Relaxed structures: Pn-3m SiC2N4(110) on F-43m ZnSe(110)

1 cell of SiC2N4(110) on 3 of ZnSe(110), with [001] along [1-1-2]; the film is strained by +4.1% and +4.1% in the plane and −6.5% along its normal. The learned potential PET-MAD placed the film on the substrate, for up to three pairs of terminations. DFT then relaxed up to 6 Å on each side of the interface, with the rest of the substrate held and the rest of the film rigid, and the same atoms of each slab alone.

The strained slab of Pn-3m SiC2N4(110) alone (16 C, 32 N and 8 Si atoms), relaxed in r2SCAN+rVV10:
56
Lattice="3.9914 5.6447 0 -7.9828 5.6447 0 0 0 28" pbc="T T F"
C -0.172 6.044 6.91
N 1.073 6.032 6.907
N -1.414 6.055 6.9
N -4.927 5.953 6.994
N -7.407 6.148 6.988
C -6.168 6.051 6.996
Si -3.173 5.751 7.499
Si 2.802 6.35 7.504
N -1.3 2.39 7.735
C -2.176 3.229 7.715
N -3.051 4.069 7.731
N 2.838 5.394 8.897
N -3.176 6.731 8.878
C -2.343 7.411 9.446
C 2.122 4.586 9.452
N 1.452 3.756 10.003
N -1.541 8.106 10.005
Si 0.857 3.013 11.395
N -3.258 3.124 11.398
C -2.049 3.12 11.393
N -0.84 3.127 11.392
N -5.572 4.826 11.396
C -6.043 5.94 11.402
N -6.513 7.051 11.407
Si -0.965 8.868 11.397
N 1.384 3.876 12.745
N -1.506 8.028 12.757
C 1.93 4.546 13.585
C -2.055 7.36 13.593
N 2.492 5.199 14.429
N -2.602 6.673 14.421
N -1.581 2.004 15.786
C -2.052 3.118 15.792
N -2.521 4.229 15.797
Si -3.135 5.836 15.785
N -7.25 5.947 15.788
C -6.041 5.943 15.784
N -4.831 5.949 15.782
Si 3.027 6.045 15.788
N 2.486 5.205 17.147
N -2.607 6.698 17.136
C -1.68 7.396 17.471
C 2.438 4.201 17.767
N -0.778 8.136 17.795
N -5.506 8.773 18.385
Si 1.17 2.298 18.974
N -0.24 3.111 19.038
C -1.465 3.084 19.222
Si -4.353 3.095 19.35
N -4.848 4.765 19.331
N -2.63 3.148 19.365
C -5.689 5.596 19.403
N -6.659 6.401 19.477
N -0.926 7.908 20.653
C -2.166 7.578 20.843
N -3.29 7.254 21.095
